Computed properties of La2W2C3 (C2/m)

La2W2C3 was built from La2Cr2C3 (C2/m; itself a constructed crystal) by replacing Cr by W.

How was it computed?
r2SCAN: meta-GGA DFT (VASP), gave the structure
HSE06: hybrid DFT (VASP), at the r2SCAN geometry
PBEsol: plane-wave DFT (Quantum ESPRESSO), relaxed for itself
SevenNet-l3i5: machine-learned potential, relaxed for itself

Computing times, on virtual CPUs of a shared Intel Xeon server
Method | k-points | One run
r2SCAN (VASP) | 10×10×6 | not given
PBEsol (Quantum ESPRESSO) | 10×10×6 | 6.4 min on 8 CPUs
SCAN (VASP) | 10×10×6 | not given
HSE06 (VASP) | 8×8×6 | not given
SevenNet-l3i5 | n/a | 1.1 s on 1 CPU
One run is the wall time to compute the 7-atom cell from scratch, at fixed geometry with those k-points, plus any analysis of its bands, orbitals and charges, which differs between methods. HSE06 (VASP) takes its exact exchange from every second k-point along each axis.

The cell's proportions changed by 29% as it relaxed. The formation energy's elemental references include diamond-cubic C. HSE06 tends to make a metal's bands too wide and its moments too large, so a GGA is often nearer to measurement. The density of states is a broadened average over interpolated bands, and can be 20% or more from the value at the Fermi level itself.

Where are the atoms?
data_La2W2C3
_symmetry_space_group_name_H-M 'C2/m'
_symmetry_Int_Tables_number 12
_cell_length_a 11.631
_cell_length_b 4.119
_cell_length_c 5.611
_cell_angle_alpha 90
_cell_angle_beta 114.22
_cell_angle_gamma 90
loop_
_atom_site_label
_atom_site_fract_x
_atom_site_fract_y
_atom_site_fract_z
C1 0 0 0
C2 0.3483 0 0.146
W1 0.843 0 0.0806
La1 0.5971 0 0.3406

What does the calculation predict?
Formation energy (eV/atom): r2SCAN gives −0.294, PBEsol gives −0.177, SevenNet-l3i5 gives −0.261
Volume per atom (Å³): r2SCAN gives 17.51, PBEsol gives 16.93, SevenNet-l3i5 gives 17.29
Bulk modulus (GPa): SevenNet-l3i5 gives 122
Density of states at E_F (states/eV per atom): r2SCAN gives 0.32, HSE06 gives 0.24, PBEsol gives 0.38

It has no band gap in r2SCAN, and the states at the Fermi level are mainly W d and La d. It has none in HSE06 either. GAM in the program VASP disagrees on the formation energy, giving 0.396 eV/atom.

What is known of its stability?
At 0 K, SevenNet-l3i5 finds no imaginary vibration in a supercell of 56 atoms.